Relaxed structures: Pnma InSbS3(001) on P3221 SiO2(10-10)

3 cells of InSbS3(001) on 4 of SiO2(10-10), with [1-10] along [1-210]; the film is strained by +3.0% and −4.7% in the plane and +1.2% along its normal. The learned potential PET-MAD placed the film on the substrate, for up to three pairs of terminations. DFT then relaxed up to 6 Å on each side of the interface, with the rest of the substrate held and the rest of the film rigid, and the same atoms of each slab alone.

The interface (18 In, 120 O, 54 S, 18 Sb and 60 Si atoms), relaxed in r2SCAN+rVV10:
270
Lattice="-9.748 0 0 -4.874 -10.7655 0 0 0 56" pbc="T T F"
O -10.149 -6.26 6.906
O -5.275 -6.26 6.906
O -5.275 -0.878 6.906
O -0.401 -0.878 6.906
Si -9.779 -7.012 8.158
Si -4.905 -7.012 8.158
Si -9.779 -1.629 8.158
Si -4.905 -1.629 8.158
O -10.487 -8.347 8.7
O -5.613 -8.347 8.7
O -10.487 -2.964 8.7
O -5.613 -2.964 8.7
O -8.673 -6.57 9.253
O -3.799 -6.57 9.253
O -8.673 -1.187 9.253
O -3.799 -1.187 9.253
O -12.494 -9.588 9.843
O -7.62 -9.588 9.843
O -7.62 -4.205 9.843
O -2.746 -4.205 9.843
Si -11.027 -8.972 10.089
Si -6.153 -8.972 10.089
Si -11.027 -3.589 10.089
Si -6.153 -3.589 10.089
Si -8.588 -5.385 10.365
Si -3.714 -5.385 10.365
Si -8.588 -0.003 10.365
Si -3.714 -0.003 10.365
O -10.067 -10.167 10.596
O -5.193 -10.167 10.596
O -10.067 -4.784 10.596
O -5.193 -4.784 10.596
O -11.06 -7.793 11.192
O -6.186 -7.793 11.192
O -6.186 -2.411 11.192
O -1.312 -2.411 11.192
O -8.052 -6.005 11.748
O -3.178 -6.005 11.748
O -8.052 -0.623 11.748
O -3.178 -0.623 11.748
Si -12.003 -7.187 12.352
Si -7.129 -7.187 12.352
Si -7.129 -1.804 12.352
Si -2.255 -1.804 12.352
O -12.946 -8.37 12.916
O -8.072 -8.37 12.916
O -8.072 -2.987 12.916
O -3.198 -2.987 12.916
O -11.078 -6.573 13.517
O -6.204 -6.573 13.517
O -6.204 -1.19 13.517
O -1.33 -1.19 13.517
O -10.093 -9.575 14.085
O -5.219 -9.575 14.085
O -10.093 -4.193 14.085
O -5.219 -4.193 14.085
Si -13.49 -8.971 14.311
Si -8.616 -8.971 14.311
Si -8.616 -3.588 14.311
Si -3.742 -3.588 14.311
Si -11.053 -5.383 14.611
Si -6.179 -5.383 14.611
Si -6.179 0 14.611
Si -1.305 0 14.611
O -12.53 -10.161 14.837
O -7.656 -10.161 14.837
O -7.656 -4.779 14.837
O -2.782 -4.779 14.837
O -8.641 -7.781 15.405
O -3.767 -7.781 15.405
O -8.641 -2.398 15.405
O -3.767 -2.398 15.405
O -10.51 -5.987 16.003
O -5.636 -5.987 16.003
O -5.636 -0.604 16.003
O -0.762 -0.604 16.003
Si -9.575 -7.177 16.571
Si -4.701 -7.177 16.571
Si -9.575 -1.794 16.571
Si -4.701 -1.794 16.571
O -10.51 -8.367 17.14
O -5.636 -8.367 17.14
O -10.51 -2.984 17.14
O -5.636 -2.984 17.14
O -8.641 -6.573 17.738
O -3.767 -6.573 17.738
O -8.641 -1.19 17.738
O -3.767 -1.19 17.738
O -12.53 -9.575 18.306
O -7.656 -9.575 18.306
O -7.656 -4.193 18.306
O -2.782 -4.193 18.306
Si -11.053 -8.971 18.532
Si -6.179 -8.971 18.532
Si -11.053 -3.588 18.532
Si -6.179 -3.588 18.532
Si -8.616 -5.383 18.832
Si -3.742 -5.383 18.832
Si -8.616 0 18.832
Si -3.742 0 18.832
O -10.093 -10.161 19.058
O -5.219 -10.161 19.058
O -10.093 -4.779 19.058
O -5.219 -4.779 19.058
O -11.078 -7.781 19.626
O -6.204 -7.781 19.626
O -6.204 -2.398 19.626
O -1.33 -2.398 19.626
O -8.073 -5.987 20.224
O -3.199 -5.987 20.224
O -8.073 -0.604 20.224
O -3.199 -0.604 20.224
Si -12.012 -7.177 20.792
Si -7.138 -7.177 20.792
Si -7.138 -1.794 20.792
Si -2.264 -1.794 20.792
O -12.947 -8.367 21.361
O -8.073 -8.367 21.361
O -8.073 -2.984 21.361
O -3.199 -2.984 21.361
O -11.078 -6.573 21.959
O -6.204 -6.573 21.959
O -6.204 -1.19 21.959
O -1.33 -1.19 21.959
O -10.093 -9.575 22.527
O -5.219 -9.575 22.527
O -10.093 -4.193 22.527
O -5.219 -4.193 22.527
Si -13.49 -8.971 22.753
Si -8.616 -8.971 22.753
Si -8.616 -3.588 22.753
Si -3.742 -3.588 22.753
Si -11.05 -10.757 23.038
Si -11.073 -5.409 23.053
Si -6.168 -5.42 23.084
Si -1.3 -0.006 23.055
O -12.538 -10.175 23.277
O -7.639 -10.143 23.304
O -7.643 -4.768 23.298
O -2.779 -4.765 23.284
O -8.633 -7.694 23.814
O -3.717 -7.711 23.805
O -8.59 -2.412 23.838
O -3.744 -2.393 23.821
O -10.703 -6.19 24.416
O -5.736 -6.192 24.441
O -0.749 -0.685 24.43
O -5.525 -0.512 24.395
Si -9.366 -1.659 25.004
Si -4.511 -1.602 24.991
Si -4.514 -7.082 25.101
Si -9.47 -7.034 25.06
O -5.458 -2.607 25.804
O -3.336 -0.923 25.846
O -10.115 -2.965 25.867
O -8.286 -0.964 25.919
O -4.749 -8.408 25.982
O -9.683 -8.29 26.021
O -8.936 -5.781 26.015
O -3.872 -5.977 26.094
Si -9.104 -4.335 26.667
O -7.655 -3.75 26.714
O -11.144 -10.185 26.844
O -2.84 -3.824 26.834
O -6.247 -10.124 26.895
Si -6.254 -3.046 27.134
Si -2.64 -0.272 27.149
Si -1.521 -3.06 27.25
Si -7.503 -0.364 27.229
Si -9.98 -9.182 27.362
Si -5.017 -9.179 27.411
Si -3.878 -4.999 27.401
O -5.309 -4.227 27.727
O -8.68 -10.12 27.813
O -1.887 -1.616 27.846
O -13.53 -10.202 27.892
O -10.143 -4.08 27.907
O -6.801 -1.705 27.913
O -10.423 -8.159 28.494
O -5.392 -8.173 28.552
S -3.039 -5.94 29.052
S -3.99 -2.847 30.201
S -10.544 -10.554 30.307
In -4.604 -7.593 30.39
Sb -10.059 -8.107 30.497
S -6.386 -6.019 31.12
S -5.149 -10.002 31.187
S -7.815 -2.543 31.208
Sb -1.929 -4.093 31.273
Sb -3.456 -0.622 31.299
S -12.153 -7.99 31.773
In -7.701 -0.035 31.788
In -5.634 -3.699 31.997
S -9.595 -5.423 32.718
S -1.412 -1.979 32.705
S -8.181 -8.923 32.788
S -3.355 -4.762 33.119
S -4.752 -1.31 33.265
In -7.028 -6.572 33.545
In -8.679 -2.974 33.586
In -5.439 -9.855 33.722
S -8.207 -0.467 34.218
S -6.587 -4.163 34.344
S -4.964 -7.607 34.47
Sb -2.848 -2.542 34.684
Sb -10.657 -5.892 34.9
Sb -9.055 -9.567 35.022
S -6.902 -10.726 35.621
S -8.526 -7.137 35.621
S -10.151 -3.549 35.621
S -12.59 -8.929 36.866
S -4.466 -5.34 36.866
S -6.091 -1.752 36.866
Sb -5.013 -7.751 37.663
Sb -6.637 -4.162 37.663
Sb -8.262 -0.574 37.663
S -9.125 -9.545 38.045
S -10.75 -5.956 38.045
S -2.626 -2.368 38.045
In -11.208 -8.32 38.95
In -3.085 -4.731 38.95
In -4.709 -1.143 38.95
S -5.602 -10.173 39.407
S -7.226 -6.585 39.407
S -8.851 -2.996 39.407
S -3.864 -7.226 39.826
S -5.489 -3.637 39.826
S -7.114 -0.049 39.826
In -8.005 -9.076 40.284
In -9.63 -5.487 40.284
In -1.507 -1.899 40.284
S -10.089 -7.853 41.187
S -1.966 -4.265 41.187
S -3.591 -0.676 41.187
Sb -4.457 -9.648 41.57
Sb -6.082 -6.06 41.57
Sb -7.706 -2.471 41.57
S -6.626 -8.468 42.373
S -8.25 -4.879 42.373
S -9.875 -1.291 42.373
S -10.686 -10.261 43.615
S -12.311 -6.673 43.615
S -4.187 -3.084 43.615
Sb -10.108 -7.841 44.39
Sb -1.984 -4.252 44.39
Sb -3.609 -0.664 44.39
S -4.488 -9.68 44.833
S -6.113 -6.092 44.833
S -7.737 -2.503 44.833
In -4.013 -7.309 45.645
In -5.638 -3.72 45.645
In -7.262 -0.132 45.645
S -7.891 -9.014 46.116
S -9.516 -5.425 46.116
S -1.393 -1.837 46.116
S -11.295 -8.381 46.508
S -3.172 -4.792 46.508
S -4.796 -1.204 46.508
In -5.436 -10.108 47.195
In -7.06 -6.52 47.195
In -8.685 -2.931 47.195
S -4.943 -7.726 47.977
S -6.568 -4.138 47.977
S -8.193 -0.549 47.977
Sb -9.16 -9.594 48.132
Sb -10.784 -6.005 48.132
Sb -2.661 -2.417 48.132
S -8.653 -7.204 49.078
S -10.278 -3.615 49.078
S -2.154 -0.027 49.078

The strained slab of Pnma InSbS3(001) alone (18 In, 54 S and 18 Sb atoms), relaxed in r2SCAN+rVV10:
90
Lattice="-9.748 0 0 -4.874 -10.7655 0 0 0 32" pbc="T T F"
S -10.546 -10.229 6.505
S -12.171 -6.639 6.508
S -4.048 -3.05 6.504
Sb -10.048 -7.847 7.46
Sb -11.673 -4.256 7.458
Sb -3.55 -0.669 7.459
S -4.501 -9.703 7.637
S -6.126 -6.113 7.637
S -7.749 -2.525 7.637
In -4.003 -7.318 8.419
In -5.626 -3.729 8.418
In -7.251 -0.141 8.418
S -7.897 -9.042 9.102
S -9.523 -5.453 9.1
S -1.399 -1.865 9.102
S -11.313 -8.415 9.47
S -3.187 -4.827 9.469
S -4.812 -1.238 9.47
In -5.433 -10.12 9.965
In -7.058 -6.531 9.965
In -8.682 -2.943 9.965
S -4.96 -7.747 10.781
S -6.582 -4.158 10.779
S -8.207 -0.57 10.78
Sb -9.08 -9.575 11.226
Sb -10.703 -5.987 11.226
Sb -2.581 -2.399 11.226
S -6.884 -10.748 12.005
S -8.508 -7.159 12.005
S -10.133 -3.571 12.005
S -12.572 -8.951 13.25
S -4.449 -5.362 13.25
S -6.073 -1.774 13.25
Sb -4.995 -7.773 14.047
Sb -6.62 -4.184 14.047
Sb -8.244 -0.596 14.047
S -9.107 -9.567 14.43
S -10.732 -5.978 14.43
S -2.608 -2.39 14.43
In -11.19 -8.342 15.335
In -3.067 -4.753 15.335
In -4.691 -1.165 15.335
S -5.584 -10.195 15.791
S -7.208 -6.607 15.791
S -8.833 -3.018 15.791
S -3.847 -7.248 16.21
S -5.471 -3.659 16.21
S -7.096 -0.071 16.21
In -7.987 -9.098 16.668
In -9.612 -5.509 16.668
In -1.489 -1.921 16.668
S -10.072 -7.875 17.571
S -1.948 -4.287 17.571
S -3.573 -0.698 17.571
Sb -4.439 -9.67 17.954
Sb -6.064 -6.082 17.954
Sb -7.688 -2.493 17.954
S -6.608 -8.49 18.757
S -8.232 -4.901 18.757
S -9.857 -1.313 18.757
S -10.668 -10.284 19.999
S -12.293 -6.695 19.999
S -4.17 -3.107 19.999
Sb -10.09 -7.863 20.774
Sb -1.966 -4.274 20.774
Sb -3.591 -0.686 20.774
S -4.47 -9.703 21.217
S -6.095 -6.114 21.217
S -7.72 -2.526 21.217
In -3.995 -7.331 22.029
In -5.62 -3.743 22.029
In -7.244 -0.154 22.029
S -7.873 -9.036 22.5
S -9.498 -5.447 22.5
S -1.375 -1.859 22.5
S -11.277 -8.403 22.892
S -3.154 -4.814 22.892
S -4.779 -1.226 22.892
In -5.418 -10.13 23.579
In -7.042 -6.542 23.579
In -8.667 -2.953 23.579
S -4.925 -7.748 24.361
S -6.55 -4.16 24.361
S -8.175 -0.571 24.361
Sb -9.142 -9.616 24.516
Sb -10.766 -6.027 24.516
Sb -2.643 -2.439 24.516
S -8.635 -7.226 25.463
S -10.26 -3.637 25.463
S -2.136 -0.049 25.463

The interface (18 In, 120 O, 54 S, 18 Sb and 60 Si atoms), relaxed in r2SCAN+rVV10:
270
Lattice="-9.748 0 0 -4.874 -10.7655 0 0 0 53.76" pbc="T T F"
O -8.764 -6.82 6.586
O -3.89 -6.82 6.586
O -8.764 -1.437 6.586
O -3.89 -1.437 6.586
O -11.87 -10.005 6.825
O -6.995 -10.005 6.825
O -6.995 -4.622 6.825
O -2.122 -4.622 6.825
Si -8.28 -5.601 7.375
Si -3.406 -5.601 7.375
Si -8.28 -0.218 7.375
Si -3.406 -0.218 7.375
Si -10.784 -9.182 7.593
Si -5.91 -9.182 7.593
Si -10.784 -3.799 7.593
Si -5.91 -3.799 7.593
O -9.342 -9.734 7.682
O -4.468 -9.734 7.682
O -9.342 -4.351 7.682
O -4.468 -4.351 7.682
O -11.064 -7.964 8.538
O -6.19 -7.964 8.538
O -6.19 -2.581 8.538
O -1.316 -2.581 8.538
O -7.778 -5.902 8.94
O -2.904 -5.902 8.94
O -7.778 -0.52 8.94
O -2.904 -0.52 8.94
Si -11.986 -7.179 9.635
Si -7.112 -7.179 9.635
Si -7.112 -1.796 9.635
Si -2.238 -1.796 9.635
O -12.996 -8.296 10.21
O -8.122 -8.296 10.21
O -8.122 -2.913 10.21
O -3.248 -2.913 10.21
O -11.05 -6.605 10.821
O -6.176 -6.605 10.821
O -6.176 -1.223 10.821
O -1.302 -1.223 10.821
O -10.09 -9.585 11.345
O -5.216 -9.585 11.345
O -10.09 -4.202 11.345
O -5.216 -4.202 11.345
Si -13.493 -8.963 11.589
Si -8.619 -8.963 11.589
Si -8.619 -3.581 11.589
Si -3.745 -3.581 11.589
Si -11.053 -5.383 11.89
Si -6.179 -5.383 11.89
Si -6.179 0 11.89
Si -1.305 0 11.89
O -12.53 -10.161 12.116
O -7.656 -10.161 12.116
O -7.656 -4.779 12.116
O -2.782 -4.779 12.116
O -8.641 -7.781 12.684
O -3.767 -7.781 12.684
O -8.641 -2.398 12.684
O -3.767 -2.398 12.684
O -10.51 -5.987 13.282
O -5.636 -5.987 13.282
O -5.636 -0.604 13.282
O -0.762 -0.604 13.282
Si -9.575 -7.177 13.851
Si -4.701 -7.177 13.851
Si -9.575 -1.794 13.851
Si -4.701 -1.794 13.851
O -10.51 -8.367 14.419
O -5.636 -8.367 14.419
O -10.51 -2.984 14.419
O -5.636 -2.984 14.419
O -8.641 -6.573 15.017
O -3.767 -6.573 15.017
O -8.641 -1.19 15.017
O -3.767 -1.19 15.017
O -12.53 -9.575 15.585
O -7.656 -9.575 15.585
O -7.656 -4.193 15.585
O -2.782 -4.193 15.585
Si -11.053 -8.971 15.811
Si -6.179 -8.971 15.811
Si -11.053 -3.588 15.811
Si -6.179 -3.588 15.811
Si -8.616 -5.383 16.111
Si -3.742 -5.383 16.111
Si -8.616 0 16.111
Si -3.742 0 16.111
O -10.093 -10.161 16.337
O -5.219 -10.161 16.337
O -10.093 -4.779 16.337
O -5.219 -4.779 16.337
O -11.078 -7.781 16.906
O -6.204 -7.781 16.906
O -6.204 -2.398 16.906
O -1.33 -2.398 16.906
O -8.073 -5.987 17.503
O -3.199 -5.987 17.503
O -8.073 -0.604 17.503
O -3.199 -0.604 17.503
Si -12.012 -7.177 18.072
Si -7.138 -7.177 18.072
Si -7.138 -1.794 18.072
Si -2.264 -1.794 18.072
O -12.947 -8.367 18.64
O -8.073 -8.367 18.64
O -8.073 -2.984 18.64
O -3.199 -2.984 18.64
O -11.078 -6.573 19.238
O -6.204 -6.573 19.238
O -6.204 -1.19 19.238
O -1.33 -1.19 19.238
O -10.093 -9.575 19.806
O -5.219 -9.575 19.806
O -10.093 -4.193 19.806
O -5.219 -4.193 19.806
Si -13.49 -8.971 20.032
Si -8.616 -8.971 20.032
Si -8.616 -3.588 20.032
Si -3.742 -3.588 20.032
Si -11.053 -5.383 20.332
Si -6.179 -5.383 20.332
Si -6.179 0 20.332
Si -1.305 0 20.332
O -12.53 -10.161 20.558
O -7.656 -10.161 20.558
O -7.656 -4.779 20.558
O -2.782 -4.779 20.558
O -8.641 -7.781 21.127
O -3.767 -7.781 21.127
O -8.641 -2.398 21.127
O -3.767 -2.398 21.127
O -10.519 -6.007 21.723
O -5.655 -5.991 21.725
O -5.622 -0.592 21.721
O -0.767 -0.604 21.729
Si -9.568 -7.179 22.307
Si -4.719 -7.188 22.267
Si -9.568 -1.791 22.289
Si -4.681 -1.763 22.317
O -10.477 -3.051 22.744
O -5.623 -8.425 22.785
O -10.494 -8.33 22.978
O -5.644 -2.864 23.008
O -8.58 -6.551 23.418
O -3.795 -6.606 23.434
O -8.644 -1.178 23.464
O -3.732 -1.109 23.453
O -2.79 -4.248 23.889
O -7.621 -9.507 24.081
O -7.668 -4.171 24.093
Si -11.058 -3.653 24.117
O -12.455 -9.607 24.219
Si -6.107 -8.977 24.211
Si -11.004 -8.925 24.399
Si -6.201 -3.542 24.369
Si -8.615 -5.389 24.543
Si -3.779 -5.379 24.485
Si -8.557 -10.726 24.592
Si -8.58 -0.052 24.633
O -10.124 -4.845 24.69
O -5.247 -4.787 24.736
O -5.17 -10.142 24.796
O -10.002 -10.091 24.902
O -1.352 -2.396 25.124
O -6.13 -7.688 25.223
O -11.009 -7.713 25.487
O -6.299 -2.492 25.593
O -8.121 -6.128 25.926
O -3.303 -6.027 25.867
O -3.061 -0.578 25.948
O -8.141 -0.749 26.014
Si -2.383 -2.006 26.305
Si -7.217 -7.364 26.358
Si -11.897 -6.894 26.58
O -3.436 -3.15 26.666
Si -7.468 -2.084 26.675
O -8.44 -3.277 27.06
O -7.299 -8.267 27.584
O -12.552 -7.899 27.626
S -10.874 -5.447 27.744
S -1.25 -1.95 28.113
S -4.494 -9.873 28.329
Sb -2.986 -3.728 28.677
S -6.692 -1.637 28.678
Sb -4.441 -7.472 28.8
In -8.617 -3.405 29.225
Sb -6.735 -10.354 29.345
S -7.994 -5.783 29.279
S -9.779 -9.158 29.366
In -12.075 -10.089 29.836
In -10.334 -6.737 29.957
S -10.961 -4.067 30.625
S -12.747 -7.68 30.746
S -3.626 -1.51 30.66
S -6.54 -8.263 30.887
S -5.014 -4.854 30.907
S -0.354 -0.589 31.119
In -7.442 -5.75 31.728
In -5.791 -2.427 31.776
In -9.283 -9.436 31.914
S -8.104 -3.293 31.922
S -6.557 -0.006 32.212
Sb -1.882 -2.187 32.274
S -9.633 -6.993 32.425
Sb -5.647 -9.096 33.056
Sb -4.025 -5.305 33.134
S -7.754 -10.162 33.79
S -6.129 -6.573 33.79
S -4.504 -2.985 33.79
S -11.813 -8.365 35.035
S -10.188 -4.776 35.035
S -8.564 -1.188 35.035
Sb -9.642 -7.187 35.831
Sb -8.018 -3.598 35.831
Sb -6.393 -0.01 35.831
S -5.53 -8.981 36.214
S -3.905 -5.393 36.214
S -2.281 -1.804 36.214
In -13.195 -7.756 37.119
In -11.57 -4.167 37.119
In -9.946 -0.579 37.119
S -9.053 -9.609 37.576
S -7.429 -6.021 37.576
S -5.804 -2.432 37.576
S -12.415 -10.251 37.995
S -10.791 -6.662 37.995
S -9.166 -3.074 37.995
In -6.65 -8.512 38.452
In -5.025 -4.923 38.452
In -3.4 -1.335 38.452
S -4.566 -7.289 39.355
S -2.941 -3.701 39.355
S -1.316 -0.112 39.355
Sb -10.198 -9.085 39.738
Sb -8.573 -5.496 39.738
Sb -6.949 -1.907 39.738
S -8.029 -7.904 40.541
S -6.405 -4.315 40.541
S -4.78 -0.727 40.541
S -13.717 -9.698 41.783
S -12.092 -6.109 41.783
S -10.468 -2.521 41.783
Sb -4.547 -7.277 42.559
Sb -2.923 -3.688 42.559
Sb -1.298 -0.1 42.559
S -10.167 -9.117 43.001
S -8.542 -5.528 43.001
S -6.918 -1.94 43.001
In -12.267 -10.334 43.813
In -10.642 -6.745 43.813
In -9.018 -3.157 43.813
S -6.764 -8.45 44.285
S -5.139 -4.862 44.285
S -3.514 -1.273 44.285
S -13.108 -7.817 44.676
S -11.483 -4.228 44.676
S -9.859 -0.64 44.676
In -9.22 -9.545 45.363
In -7.595 -5.956 45.363
In -5.97 -2.368 45.363
S -11.337 -10.751 46.146
S -9.712 -7.162 46.146
S -8.087 -3.574 46.146
Sb -5.495 -9.03 46.3
Sb -3.871 -5.441 46.3
Sb -2.246 -1.853 46.3
S -7.627 -10.228 47.247
S -6.002 -6.64 47.247
S -4.377 -3.051 47.247
